Relaxed structures: Ag3Sn with Pt on 9 of 18 Ag sites

The cell and atoms relaxed within their starting symmetry. The learned potential PET-MAD chose the sites of any additives.

The crystal (Ag9Pt9Sn6), relaxed in r2SCAN:
24
Lattice="6.8682 0.0428 -0.1813 3.1969 6.9 -0.0364 0.3325 1.6327 8.8154" pbc="T T T"
Pt 4.218 5.077 0.079
Ag 2.286 3.027 0.472
Sn 6.059 3.069 0.858
Pt 4.116 1.041 1.223
Ag 1.11 0.76 1.641
Sn 9.129 5.612 1.892
Ag 6.096 5.581 2.182
Pt 4.051 3.501 2.701
Pt 7.937 3.334 2.915
Ag 5.967 1.279 3.37
Sn 2.926 1.193 3.836
Pt 4.136 6.068 4.156
Pt 7.881 5.895 4.418
Sn 5.922 3.917 4.696
Ag 2.845 3.83 5.294
Pt 0.901 1.802 5.681
Pt 4.697 1.715 5.9
Ag 5.904 6.47 6.35
Sn 2.8 6.512 6.634
Ag 7.664 4.358 6.99
Ag 4.7 4.146 7.427
Sn 2.763 1.968 7.893
Ag 6.495 2.074 8.137
Pt 7.776 6.876 8.499
